Relaxed surfaces of MnLi17N6 (Immm)

Miller indices refer to the conventional cell with roughly a = 10.9 Å, b = 6.3 Å, c = 7.7 Å. A slab's termination, or an adsorbate's site, needn't be the most stable one. Unless it was free, the lattice is the bulk crystal's, which may come from another functional.

A (310) slab (136 Li, 8 Mn and 48 N atoms), relaxed in r2SCAN:
192
Lattice="11.5598 0 0 5.1434 14.5386 0 0 0 25.8506" pbc="T T F"
Li 3.96 0.724 7.109
Li 8.895 2.874 7.103
Li 5.194 4.215 7.108
Li 10.251 6.71 7.103
Li 6.532 7.994 7.109
Li 11.467 10.144 7.103
Li 7.766 11.484 7.109
Li 12.823 13.979 7.103
Li 0.65 1.826 7.177
Li 1.929 5.44 7.176
Li 3.222 9.095 7.177
Li 4.501 12.709 7.176
Mn 6.432 1.815 7.979
Mn 9.004 9.084 7.979
Li 11.153 4.234 8.142
Li 7.707 5.453 8.086
Li 13.725 11.503 8.142
Li 10.278 12.723 8.086
N 5.794 0.037 8.193
Li 9.864 0.601 8.237
N 2.339 1.217 8.23
N 10.521 2.431 8.232
Li 3.008 3.026 8.178
N 7.054 3.598 8.193
N 3.625 4.854 8.229
N 11.796 6.034 8.232
Li 4.249 6.677 8.193
N 8.366 7.306 8.193
Li 12.436 7.87 8.237
N 4.91 8.486 8.23
N 13.093 9.7 8.232
Li 5.58 10.295 8.178
N 9.625 10.868 8.193
N 6.197 12.123 8.229
N 14.368 13.303 8.232
Li 6.821 13.946 8.193
Li 4.083 0.664 9.246
Li 8.788 3.044 9.24
Li 5.333 4.195 9.246
Li 10.068 6.655 9.24
Li 6.655 7.934 9.246
Li 11.36 10.314 9.24
Li 7.905 11.464 9.246
Li 12.639 13.924 9.24
Li 0.639 1.798 9.255
Li 1.94 5.477 9.254
Li 3.211 9.068 9.255
Li 4.512 12.746 9.254
Li 5.819 0.1 10.313
Li 2.355 1.116 10.298
Li 10.461 2.423 10.3
Li 7.03 3.521 10.315
Li 3.697 4.912 10.299
Li 11.751 6.067 10.302
Li 8.391 7.369 10.313
Li 4.926 8.385 10.298
Li 13.032 9.693 10.3
Li 9.602 10.791 10.315
Li 6.269 12.181 10.299
Li 14.323 13.336 10.301
N 4.074 0.619 11.346
Li 8.188 1.193 11.324
Li 4.699 2.427 11.329
N 8.777 3.035 11.341
N 5.351 4.227 11.346
N 10.059 6.66 11.341
N 6.645 7.888 11.346
Li 10.76 8.462 11.324
Li 7.271 9.697 11.329
N 11.348 10.304 11.341
N 7.922 11.496 11.346
N 12.631 13.929 11.341
Mn 11.551 0.003 11.355
N 12.194 1.797 11.365
Li 1.29 3.633 11.369
Li 9.387 4.858 11.375
N 1.935 5.473 11.365
Li 5.992 6.059 11.378
Mn 14.123 7.272 11.355
N 14.766 9.066 11.365
Li 3.862 10.903 11.369
Li 11.959 12.128 11.375
N 4.507 12.743 11.365
Li 8.564 13.329 11.378
Li 2.361 1.202 12.416
Li 10.455 2.374 12.419
Li 7.09 3.71 12.364
Li 3.657 4.86 12.417
Li 11.782 6.129 12.42
Li 8.327 7.206 12.365
Li 4.933 8.471 12.416
Li 13.027 9.644 12.419
Li 9.662 10.98 12.364
Li 6.229 12.129 12.417
Li 14.354 13.398 12.42
Li 10.898 14.475 12.365
Li 4.046 0.594 13.434
Li 8.808 3.08 13.431
Li 5.342 4.252 13.435
Li 10.052 6.595 13.431
Li 6.617 7.863 13.434
Li 11.379 10.349 13.431
Li 7.914 11.522 13.435
Li 12.624 13.864 13.431
Li 12.173 1.743 13.487
Li 13.508 5.518 13.485
Li 14.744 9.013 13.487
Li 16.08 12.787 13.485
Li 9.875 0.596 14.475
N 2.353 1.227 14.504
Li 6.413 1.821 14.481
N 10.486 2.419 14.51
Li 3.004 3.027 14.521
N 7.069 3.657 14.486
Li 11.075 4.261 14.526
N 3.63 4.835 14.505
Mn 7.712 5.451 14.495
N 11.775 6.063 14.51
Li 4.283 6.664 14.473
N 8.339 7.25 14.486
Li 12.447 7.865 14.475
N 4.924 8.497 14.504
Li 8.985 9.09 14.481
N 13.058 9.689 14.51
Li 5.575 10.296 14.521
N 9.641 10.927 14.486
Li 13.647 11.53 14.526
N 6.201 12.105 14.505
Mn 10.283 12.72 14.495
N 14.347 13.333 14.51
Li 6.855 13.933 14.473
N 10.911 14.519 14.486
Li 12.233 1.933 15.536
Li 13.444 5.354 15.537
Li 10.083 6.656 15.549
Li 14.805 9.202 15.536
Li 16.015 12.623 15.537
Li 12.655 13.926 15.549
Li 4.006 0.542 15.552
Li 8.802 3.031 15.55
Li 5.348 4.338 15.552
Li 6.578 7.811 15.552
Li 11.374 10.3 15.55
Li 7.92 11.607 15.552
Li 2.37 1.259 16.605
Li 10.475 2.41 16.611
Li 7.064 3.656 16.595
Li 3.62 4.79 16.604
Li 11.767 6.069 16.61
Li 8.334 7.246 16.597
Li 4.941 8.528 16.605
Li 13.046 9.679 16.611
Li 9.636 10.925 16.595
Li 6.192 12.059 16.604
Li 14.339 13.338 16.61
Li 10.906 14.516 16.597
N 4.078 0.6 17.621
N 8.742 3.023 17.619
N 5.364 4.237 17.621
Li 9.399 4.853 17.613
N 10.039 6.689 17.619
N 6.649 7.869 17.622
N 11.313 10.293 17.619
N 7.936 11.507 17.621
Li 11.971 12.123 17.613
N 12.61 13.959 17.619
Li 8.11 1.22 17.708
N 12.209 1.856 17.658
Li 4.695 2.428 17.673
N 13.469 5.417 17.657
Li 6.026 6.047 17.658
Li 10.681 8.489 17.708
N 14.781 9.125 17.658
Li 7.266 9.697 17.673
N 16.041 12.686 17.658
Li 8.598 13.316 17.658
Li 11.556 0 17.764
Li 14.128 7.27 17.765
Mn 12.83 3.639 17.872
Mn 15.402 10.909 17.872
Li 5.774 0.014 18.674
Li 2.509 1.239 18.742
Li 10.368 2.58 18.748
Li 7.053 3.628 18.674
Li 3.743 4.73 18.741
Li 11.583 6.014 18.748
Li 8.346 7.283 18.674
Li 5.081 8.509 18.742
Li 12.94 9.849 18.748
Li 9.625 10.898 18.673
Li 6.314 11.999 18.741
Li 14.155 13.283 18.748

A (010) slab (136 Li, 8 Mn and 48 N atoms), relaxed in r2SCAN:
192
Lattice="10.9158 0 0 0 15.4216 0 0 0 25.8329" pbc="T T F"
Li 3.491 2.003 7.104
Li 7.425 2.003 7.104
Li 3.491 5.711 7.104
Li 7.425 5.711 7.104
Li 3.491 9.714 7.104
Li 7.425 9.714 7.104
Li 3.491 13.422 7.104
Li 7.425 13.422 7.104
Li 0 1.941 7.172
Li 0 5.775 7.171
Li 0 9.651 7.172
Li 0 13.485 7.172
Mn 5.458 3.856 7.968
Mn 5.458 11.567 7.968
Li 5.458 0 8.081
Li 5.458 7.711 8.081
Li 1.787 0 8.2
Li 9.129 0 8.2
N 1.796 1.931 8.225
N 9.12 1.931 8.225
N 5.458 1.967 8.186
Li 1.821 3.855 8.156
Li 9.095 3.855 8.156
N 5.458 5.744 8.186
N 1.796 5.78 8.225
N 9.12 5.78 8.225
Li 1.787 7.711 8.2
Li 9.129 7.711 8.2
N 1.796 9.642 8.225
N 9.12 9.642 8.225
N 5.458 9.677 8.186
Li 1.821 11.566 8.156
Li 9.095 11.566 8.156
N 1.796 13.491 8.225
N 5.458 13.455 8.186
N 9.12 13.491 8.225
Li 0 1.895 9.249
Li 3.629 2.016 9.241
Li 7.287 2.016 9.241
Li 3.628 5.685 9.242
Li 7.287 5.685 9.242
Li 0 5.806 9.25
Li 0 9.606 9.249
Li 3.629 9.727 9.241
Li 7.287 9.727 9.241
Li 3.628 13.396 9.242
Li 7.287 13.396 9.242
Li 0 13.517 9.25
Li 1.848 1.867 10.294
Li 5.458 1.939 10.3
Li 9.068 1.867 10.294
Li 5.458 5.786 10.299
Li 1.848 5.857 10.293
Li 9.067 5.857 10.293
Li 1.848 9.577 10.294
Li 5.458 9.649 10.3
Li 9.068 9.577 10.294
Li 5.458 13.497 10.299
Li 1.848 13.568 10.293
Li 9.067 13.568 10.293
Li 3.593 0 11.325
Li 7.323 0 11.325
N 3.644 1.923 11.337
N 7.271 1.923 11.337
Li 0 3.855 11.341
N 3.644 5.789 11.336
N 7.271 5.789 11.336
Li 3.593 7.711 11.325
Li 7.323 7.711 11.325
N 3.644 9.634 11.337
N 7.271 9.634 11.337
Li 0 11.566 11.341
N 3.644 13.499 11.336
N 7.271 13.499 11.336
Mn 0 0 11.363
N 0 1.905 11.358
Li 3.678 3.856 11.37
Li 7.238 3.856 11.37
N 0 5.805 11.359
Mn 0 7.711 11.363
N 0 9.616 11.358
Li 3.678 11.567 11.37
Li 7.238 11.567 11.37
N 0 13.516 11.359
Li 1.835 1.85 12.411
Li 9.08 1.85 12.411
Li 5.458 1.916 12.361
Li 1.835 5.845 12.411
Li 5.458 5.781 12.36
Li 9.081 5.845 12.411
Li 1.835 9.561 12.411
Li 5.458 9.627 12.361
Li 9.08 9.561 12.411
Li 5.458 13.491 12.36
Li 1.835 13.555 12.411
Li 9.081 13.555 12.411
Li 3.623 2.005 13.422
Li 7.293 2.005 13.422
Li 3.623 5.722 13.422
Li 7.293 5.722 13.422
Li 3.623 9.716 13.422
Li 7.293 9.716 13.422
Li 3.623 13.432 13.422
Li 7.293 13.432 13.422
Li 0 1.939 13.471
Li 0 5.786 13.473
Li 0 9.65 13.471
Li 0 13.497 13.473
Li 1.78 0 14.462
Li 5.458 0 14.491
Li 9.136 0 14.462
N 1.813 1.933 14.496
N 9.102 1.933 14.496
N 5.458 1.95 14.475
Li 1.865 3.855 14.508
Mn 5.458 3.856 14.47
Li 9.051 3.855 14.508
N 1.813 5.778 14.497
N 5.458 5.761 14.474
N 9.102 5.778 14.497
Li 1.78 7.711 14.462
Li 5.458 7.711 14.491
Li 9.136 7.711 14.462
N 1.813 9.643 14.496
N 9.102 9.643 14.496
N 5.458 9.661 14.475
Li 1.865 11.566 14.508
Mn 5.458 11.567 14.47
Li 9.051 11.566 14.508
N 1.813 13.488 14.497
N 5.458 13.472 14.474
N 9.102 13.488 14.497
Li 0 1.917 15.533
Li 3.61 1.989 15.539
Li 7.306 1.989 15.539
Li 3.61 5.709 15.54
Li 7.306 5.709 15.54
Li 0 5.78 15.534
Li 0 9.628 15.533
Li 3.61 9.7 15.539
Li 7.306 9.7 15.539
Li 3.61 13.42 15.54
Li 7.306 13.42 15.54
Li 0 13.491 15.534
Li 1.829 1.839 16.592
Li 9.087 1.839 16.592
Li 5.458 1.96 16.583
Li 5.458 5.76 16.583
Li 1.829 5.881 16.591
Li 9.086 5.881 16.591
Li 1.829 9.55 16.592
Li 9.087 9.55 16.592
Li 5.458 9.671 16.583
Li 5.458 13.471 16.583
Li 1.829 13.592 16.591
Li 9.086 13.592 16.591
N 0 1.889 17.647
N 3.662 1.924 17.608
N 7.254 1.924 17.608
Li 3.671 3.855 17.633
Li 7.245 3.855 17.633
N 0 5.822 17.647
N 3.662 5.786 17.608
N 7.253 5.786 17.608
N 0 9.599 17.647
N 3.662 9.635 17.608
N 7.253 9.635 17.608
Li 3.671 11.566 17.633
Li 7.245 11.566 17.633
N 0 13.533 17.647
N 3.662 13.497 17.608
N 7.253 13.497 17.608
Li 3.637 0 17.677
Li 7.278 0 17.677
Li 3.637 7.711 17.677
Li 7.278 7.711 17.677
Li 0 3.855 17.752
Li 0 11.566 17.752
Mn 0 0 17.864
Mn 0 7.711 17.864
Li 1.967 1.852 18.729
Li 5.458 1.915 18.661
Li 8.949 1.852 18.729
Li 5.458 5.792 18.661
Li 1.967 5.855 18.729
Li 8.949 5.855 18.729
Li 1.967 9.563 18.729
Li 5.458 9.626 18.661
Li 8.949 9.563 18.729
Li 5.458 13.502 18.661
Li 1.967 13.566 18.729
Li 8.949 13.566 18.729

A (011) slab (68 Li, 4 Mn and 24 N atoms, net moment 3.7 μB), relaxed in r2SCAN with the first 54 atoms held:
96
Lattice="7.385 0 0 -0.6822 7.3535 0 0 0 33.3523" pbc="T T F"
Li 3.52 1.131 11.571
Li 0.801 3.609 11.571
Li 5.461 5.991 11.592
Li 0.665 0.729 12.013
Li 5.324 3.214 12.013
Li 2.708 5.598 12.013
Li 2.571 2.821 12.434
Li 5.195 0.328 12.456
Li -0.154 5.203 12.456
N 4.346 2.072 13.239
N 1.661 4.519 13.239
N 6.349 6.965 13.246
Li 3.448 3.782 14.03
Li 6.097 1.318 14.099
Li 0.749 6.193 14.099
Li 3.382 0.941 14.45
Li 0.624 3.455 14.45
Mn 5.355 5.874 14.45
Li 5.294 3.078 14.801
Li 2.575 5.556 14.801
Li 0.559 0.613 14.87
N 7.045 2.324 15.661
N 4.36 4.784 15.654
N 1.663 7.23 15.661
Li 6.197 4.068 16.444
Li 3.478 6.546 16.444
Li 1.435 1.575 16.466
Li 6.068 1.182 16.887
Li 3.342 3.666 16.887
Li 0.616 6.151 16.887
Li 3.206 0.787 17.329
Li 0.487 3.265 17.329
Li 5.249 5.758 17.308
N 5.021 0.103 18.112
N 2.324 2.549 18.12
N -0.361 5.009 18.112
Li 6.125 6.72 18.903
Li 4.109 1.777 18.972
Li 1.39 4.255 18.972
Mn 1.329 1.458 19.323
Li 6.06 3.878 19.323
Li 3.301 6.392 19.323
Li 5.935 1.14 19.674
Li 3.236 3.55 19.744
Li 0.587 6.015 19.674
N 0.335 0.367 20.527
N 5.022 2.814 20.535
N 2.338 5.261 20.535
Li 6.838 2.13 21.317
Li 4.113 4.512 21.339
Li 1.489 7.005 21.317
Li 3.976 1.735 21.76
Li 1.36 4.119 21.76
Li 6.019 6.604 21.76
Li 4.422 4.852 6.986
Li 2.492 0.335 7.305
Li 0.103 2.513 7.305
Li 4.792 2 7.462
Li 1.549 4.956 7.462
Li 6.475 7.103 7.581
N 6.406 1.55 8.44
N 0.951 6.521 8.44
N 3.67 4.026 8.45
Li 0.709 0.778 9.221
Li 5.458 3.273 9.157
Li 2.754 5.737 9.157
Mn 2.565 2.814 9.302
Li 5.293 0.448 9.54
Li -0.043 5.311 9.54
Li 2.569 0.081 10.009
Li -0.157 2.566 10.009
Li 4.564 5.007 10.02
N 1.685 1.849 10.758
N 6.358 4.272 10.796
N 3.666 6.726 10.796
Li 1.243 1.364 22.243
Li 5.945 3.732 22.422
Li 3.167 6.264 22.422
N 2.95 0.627 22.889
N 0.352 2.995 22.889
N 4.952 5.432 22.99
Li 2.266 2.486 23.819
Li 4.538 0.605 24.034
Li 0.183 4.575 24.034
Li 6.854 2.075 24.306
Li 1.433 7.016 24.306
Mn 4.35 4.772 24.469
Li 6.081 6.671 24.481
N 3.319 3.641 25.04
N 5.891 0.88 25.43
N 0.332 5.947 25.43
Li 4.717 2.386 25.787
Li 1.94 4.917 25.787
Li 0.212 0.233 26.245
Li 6.474 4.905 26.321
Li 4.286 6.899 26.321

A (213) slab (102 Li, 6 Mn and 36 N atoms, net moment 1 μB), relaxed in r2SCAN with the first 53 atoms held:
144
Lattice="7.385 0 0 -2.7125 16.4309 0 0 0 27.2218" pbc="T T F"
N 5.687 9.366 11.29
Li 4.779 14.83 11.307
Li 6.642 3.877 11.358
Li 1.964 7.588 11.502
Li 6.543 0.272 11.615
Li 4.775 11.224 11.59
N 5.708 5.756 11.683
Li 1.972 3.972 11.864
N 5.695 2.14 12.019
Li 3.902 13.109 12.021
Li 4.826 7.644 12.093
Li 2.013 0.332 12.209
Li 3.872 9.452 12.325
Li 4.796 3.986 12.397
N 3.003 14.955 12.399
Li -0.659 13.123 12.554
N 2.989 11.34 12.735
Li 4.868 0.393 12.804
Li 3.923 5.872 12.828
Li -0.651 9.507 12.916
Li 3.919 2.266 13.111
N 3.011 7.73 13.128
Li 2.056 13.219 13.06
Mn -0.682 5.92 13.3
N 3.01 4.11 13.471
Li 2.101 9.574 13.488
Li 1.252 15.052 13.539
Li 6.672 2.333 13.683
Li 2.097 5.968 13.771
Li 1.153 11.447 13.796
N 3.031 0.5 13.864
Li 3.967 15.148 14.045
Li 1.225 7.854 14.202
N 0.305 13.315 14.2
Li 2.149 2.388 14.274
Li 4.008 11.508 14.39
Li 1.194 4.196 14.506
N 0.326 9.7 14.58
Li -0.594 15.162 14.578
Li 4.048 7.868 14.735
N 0.312 6.084 14.916
Li 1.246 0.616 15.009
Li -0.522 11.568 14.984
Li 4.057 4.252 15.097
Li -0.622 7.963 15.241
N 0.334 2.474 15.309
Li -1.471 13.441 15.292
Mn 4.025 0.665 15.481
Li -0.576 4.319 15.669
Li -1.425 9.797 15.72
N -2.38 15.286 15.652
Li 1.282 13.508 15.864
Li 6.805 0.713 15.952
Li 2.375 8.874 6.613
Li 2.797 5.443 6.776
Li 4.295 14.027 6.94
Li 4.271 10.835 7.149
Li 2.692 1.65 7.289
Li 4.5 7.405 7.629
Li -0.247 14.743 7.745
Li 5.538 0.953 7.791
N 3.592 12.538 7.84
N 4.208 15.856 7.79
Li 0.029 10.605 7.961
N 3.521 9.079 8.055
Li 4.3 3.753 8.171
Li 0.213 7.15 8.181
N 3.794 5.646 8.325
Li 2.764 14.68 8.413
Li 1.784 12.771 8.528
N 4.016 1.876 8.598
Li 0.192 3.368 8.587
Li 2.817 10.913 8.599
Mn 0.587 0.247 8.833
Li 2.733 7.21 8.9
Li 3.52 0.056 9.198
Li 1.872 9.113 9.206
N 0.935 14.513 9.172
Li 2.26 4.942 9.327
Li 4.698 12.817 9.33
N 0.933 10.987 9.548
Li 4.677 9.256 9.618
Li 2.4 2.416 9.677
N 0.936 7.456 9.866
Li 0.066 12.877 9.892
Li 4.831 5.673 9.956
N 0.991 3.747 10.247
Li -0.73 14.813 10.231
Li 4.967 2.033 10.258
Li 0.043 9.231 10.266
Li 0.341 5.639 10.473
N 0.94 0.108 10.595
Li -0.797 11.129 10.673
Li 1.962 14.63 10.811
Li 0.25 2.025 10.876
Li -0.787 7.467 10.926
N -1.704 12.992 10.98
Mn 1.96 11.204 11.136
Li 5.749 6.175 15.806
N 5.011 11.668 15.998
N 5.119 8.05 16.237
Li 1.246 9.851 16.289
Li 4.087 13.524 16.333
Li 5.973 2.632 16.448
Li 3.904 9.595 16.64
N 5.016 4.487 16.714
Li 3.128 15.401 16.767
Li 1.446 2.552 16.877
N 5.044 0.897 17.047
Li 0.58 6.106 17.152
Li 4.223 6.567 17.152
Li 3.118 11.686 17.19
Li 4.06 2.777 17.349
N 2.443 13.655 17.433
Li -1.408 15.401 17.378
Mn -1.555 11.787 17.736
N 2.398 9.96 17.851
Li 5.64 8.492 17.977
Li 3.263 0.856 18.104
Li 3.323 4.661 18.075
Li 1.213 15.026 18.065
Li 2.512 8.106 18.208
Li 5.85 5.087 18.32
Li 1.201 12.493 18.324
N 2.422 2.744 18.555
Li 5.754 1.016 18.757
Li 0.839 10.339 18.834
Li 3.665 13.578 18.845
N 3.428 6.487 18.919
Li 0.914 3.885 18.984
N -0.345 15.73 19.027
N 0.12 5.661 19.156
N -0.41 11.816 19.168
Li 1.534 1.073 19.327
Li 3.734 9.907 19.27
Li -0.706 13.799 19.49
Li 1.826 6.039 19.827
Li -0.459 7.406 19.757
N 5.343 8.667 19.888
Li 3.473 3.015 20.085
Mn 4.359 7.245 20.164
Li -1.305 10.45 20.218
Li 0.638 15.996 20.557
Li 6.493 5.156 20.686

A (013) slab (102 Li, 6 Mn and 36 N atoms, net moment 3.3 μB), relaxed in r2SCAN with the first 57 atoms held:
144
Lattice="10.9158 0 0 -5.4579 10.1902 0 0 0 28.3495" pbc="T T F"
Li 3.618 1.731 11.638
Li 7.297 1.731 11.638
Li 0 1.675 11.693
Li -1.866 7.273 11.898
Li 1.866 7.273 11.898
Mn 5.458 7.273 11.898
Li 5.458 2.68 12.104
Li 1.839 2.624 12.159
Li 9.076 2.624 12.159
N 0 3.624 12.515
N 3.641 3.629 12.503
N 7.274 3.629 12.503
Li 5.458 4.586 12.883
Li -1.839 4.587 12.961
Li 1.839 4.587 12.961
Li -3.689 10.183 13.088
Li 0 10.183 13.088
Li 3.689 10.183 13.088
Li 3.618 5.59 13.215
Li 7.297 5.59 13.215
Li 0 5.591 13.293
N -1.817 6.548 13.673
N 1.817 6.548 13.673
N 5.458 6.552 13.662
Li -3.618 7.552 14.017
Li 3.618 7.552 14.017
Li 0 7.496 14.072
Mn 0 2.904 14.278
Li 3.592 2.904 14.278
Li 7.324 2.904 14.278
Li -1.839 8.445 14.538
Li 1.839 8.445 14.538
Li 5.458 8.501 14.483
N -3.641 9.45 14.883
N 0 9.445 14.894
N 3.641 9.45 14.883
Li 0 0.216 15.262
Li 3.618 0.218 15.341
Li 7.297 0.218 15.341
Li -1.769 5.814 15.467
Li 1.769 5.814 15.467
Li 5.458 5.814 15.467
Li 1.839 1.22 15.594
Li 9.076 1.22 15.594
Li 5.458 1.222 15.672
N 0 2.183 16.041
N 3.641 2.178 16.052
N 7.274 2.178 16.052
Li 1.839 3.183 16.396
Li 9.076 3.183 16.396
Li 5.458 3.127 16.451
Li -3.592 8.725 16.657
Mn 0 8.725 16.657
Li 3.592 8.725 16.657
Li 0 4.132 16.863
Li 3.618 4.076 16.918
Li 7.297 4.076 16.918
Li 1.668 3.402 6.194
Li 9.117 0.392 6.639
Li 0.457 1.229 7.297
Li 3.568 1.387 7.334
Mn 0.054 5.898 7.285
Li 3.297 6.116 7.34
Li 7.596 6.074 7.273
Li 7.366 1.936 7.65
N 9.363 1.892 7.703
N 1.944 2.396 7.739
N 5.372 2.151 8.158
Li -0.029 3.078 8.158
Li 3.74 3.359 8.286
Li -2.067 3.943 8.369
Li 6.023 3.949 8.403
Li 5.332 8.598 8.409
Li -1.739 8.691 8.428
Li 1.786 8.757 8.43
Li 1.843 4.191 8.626
N -0.037 4.963 8.879
N 7.355 5.211 8.913
N 3.545 5.21 8.974
Li 5.416 5.949 9.252
Mn 5.431 0.987 9.425
Li -1.656 6.107 9.408
Li 9.137 1.261 9.48
Li 1.977 1.461 9.483
Li 1.569 6.211 9.486
Li -3.628 6.997 9.781
Li 3.59 7.006 9.815
N -1.949 7.993 10.16
N 1.911 8.026 10.176
N 5.444 8.009 10.175
Li -0.019 8.086 10.182
Li -3.628 9.004 10.543
Li 3.608 8.992 10.626
Li -0.061 4.288 10.709
Li 3.684 4.44 10.742
Li 7.286 4.406 10.701
Li -1.721 9.835 10.886
Li 1.694 9.85 10.894
Li 5.465 9.962 10.935
N 5.448 0.846 11.25
N 1.831 0.748 11.294
N 9.086 0.734 11.328
N -1.826 5.068 17.242
N 1.842 5.113 17.219
N 5.461 5 17.356
Li 0.017 6.039 17.594
Li 3.655 6.095 17.618
Li 3.624 1.249 17.719
Li 7.263 6.083 17.654
Li 0.093 1.311 17.768
Li 7.071 1.433 17.776
Li -1.832 7.01 17.979
Li 1.825 7.143 17.999
Li 5.482 7.502 18.146
N -3.557 7.915 18.39
N -0.044 7.928 18.372
N 3.598 7.895 18.46
Li -1.936 8.977 18.922
Li 1.862 4.594 19.047
Li 2.187 9.227 19.027
Li -1.857 4.402 19.075
Li -0.008 9.94 19.095
Mn 5.504 4.757 19.209
Li -3.859 9.886 19.157
Li 4.587 9.402 19.32
N 3.542 0.633 19.475
N 7.075 0.788 19.503
Li 8.964 1.409 19.465
N -0.01 0.846 19.628
Li 3.441 2.652 19.653
Li 0.14 2.805 19.715
Li 3.723 6.924 20.057
Li -3.856 7.199 20.066
Li 0.026 7.287 20.098
Li 5.25 1.432 20.274
Li 7.233 2.57 20.264
N 5.284 3.491 20.325
Li 1.83 1.448 20.455
N 1.829 3.546 20.575
N -1.629 3.37 20.683
Li -0.852 1.61 21.304
Li 3.505 4.037 21.344
Li 0.149 4.099 21.395
Li 8.006 4.412 21.537

A (013) slab (102 Li, 6 Mn and 36 N atoms, net moment 1.9 μB), relaxed in r2SCAN with the first 57 atoms held:
144
Lattice="10.9158 0 0 -5.4579 10.1902 0 0 0 28.3495" pbc="T T F"
Li 3.618 1.731 11.638
Li 7.297 1.731 11.638
Li 0 1.675 11.693
Li -1.866 7.273 11.898
Li 1.866 7.273 11.898
Mn 5.458 7.273 11.898
Li 5.458 2.68 12.104
Li 1.839 2.624 12.159
Li 9.076 2.624 12.159
N 0 3.624 12.515
N 3.641 3.629 12.503
N 7.274 3.629 12.503
Li 5.458 4.586 12.883
Li -1.839 4.587 12.961
Li 1.839 4.587 12.961
Li -3.689 10.183 13.088
Li 0 10.183 13.088
Li 3.689 10.183 13.088
Li 3.618 5.59 13.215
Li 7.297 5.59 13.215
Li 0 5.591 13.293
N -1.817 6.548 13.673
N 1.817 6.548 13.673
N 5.458 6.552 13.662
Li -3.618 7.552 14.017
Li 3.618 7.552 14.017
Li 0 7.496 14.072
Mn 0 2.904 14.278
Li 3.592 2.904 14.278
Li 7.324 2.904 14.278
Li -1.839 8.445 14.538
Li 1.839 8.445 14.538
Li 5.458 8.501 14.483
N -3.641 9.45 14.883
N 0 9.445 14.894
N 3.641 9.45 14.883
Li 0 0.216 15.262
Li 3.618 0.218 15.341
Li 7.297 0.218 15.341
Li -1.769 5.814 15.467
Li 1.769 5.814 15.467
Li 5.458 5.814 15.467
Li 1.839 1.22 15.594
Li 9.076 1.22 15.594
Li 5.458 1.222 15.672
N 0 2.183 16.041
N 3.641 2.178 16.052
N 7.274 2.178 16.052
Li 1.839 3.183 16.396
Li 9.076 3.183 16.396
Li 5.458 3.127 16.451
Li -3.592 8.725 16.657
Mn 0 8.725 16.657
Li 3.592 8.725 16.657
Li 0 4.132 16.863
Li 3.618 4.076 16.918
Li 7.297 4.076 16.918
Li 1.744 3.373 6.151
Li 9.132 0.347 6.519
Li 0.473 1.208 7.241
Li 3.692 1.467 7.229
Mn 0.096 5.796 7.25
Li -3.185 6.034 7.256
Li 3.24 6.108 7.323
Li 7.359 1.88 7.485
N 9.393 1.782 7.65
N 1.964 2.36 7.695
N 5.427 2.193 7.943
Li -0.02 3.016 8.128
Li 3.831 3.406 8.226
Li 6.168 3.896 8.279
Li -2.04 3.937 8.415
Li 5.225 8.675 8.454
Li -1.603 8.769 8.474
Li 1.687 8.828 8.471
Li 1.854 4.133 8.628
N -0.067 4.905 8.863
N 7.375 5.228 8.892
N 3.487 5.235 8.962
Li 5.406 5.901 9.197
Mn 5.443 1.185 9.437
Li -1.64 6.126 9.398
Li 9.108 1.242 9.46
Li 2.022 1.446 9.454
Li 1.571 6.204 9.468
Li -3.635 7.014 9.754
Li 3.583 7.01 9.825
N -1.942 7.999 10.147
N 1.907 8.026 10.171
N 5.435 8.023 10.177
Li -0.015 8.102 10.241
Li -3.595 9.029 10.551
Li -0.067 4.275 10.708
Li 3.681 4.42 10.722
Li 7.26 4.4 10.683
Li 3.571 9.015 10.653
Li -1.634 9.841 10.914
Li 1.601 9.846 10.927
Li 5.465 9.97 10.922
N 9.1 0.747 11.324
N 1.824 0.758 11.284
N 5.451 0.813 11.332
N -1.826 5.069 17.244
N 1.841 5.114 17.221
N 5.461 5 17.359
Li 0.016 6.037 17.595
Li 3.654 6.094 17.618
Li 3.623 1.25 17.719
Li 7.263 6.083 17.653
Li 0.1 1.312 17.767
Li 7.061 1.435 17.776
Li -1.832 7.008 17.983
Li 1.824 7.139 18.001
Li 5.482 7.501 18.143
N -3.557 7.915 18.39
N -0.044 7.926 18.375
N 3.597 7.894 18.461
Li -1.938 8.975 18.925
Li 1.859 4.593 19.048
Li 2.187 9.225 19.027
Li -1.862 4.399 19.075
Li -0.009 9.932 19.104
Mn 5.507 4.756 19.209
Li -3.86 9.887 19.155
Li 4.589 9.399 19.318
Li 8.963 1.405 19.446
N 3.539 0.631 19.474
N 7.074 0.785 19.501
N -0.014 0.845 19.625
Li 3.434 2.652 19.65
Li 0.135 2.804 19.719
Li 3.725 6.921 20.056
Li 7.057 7.199 20.067
Li 0.027 7.275 20.098
Li 5.247 1.437 20.267
Li 7.237 2.565 20.269
N 5.278 3.49 20.323
Li 1.823 1.447 20.459
N 1.825 3.546 20.576
N -1.637 3.368 20.684
Li 10.043 1.602 21.298
Li 3.502 4.034 21.345
Li 0.144 4.093 21.399
Li 8 4.416 21.534
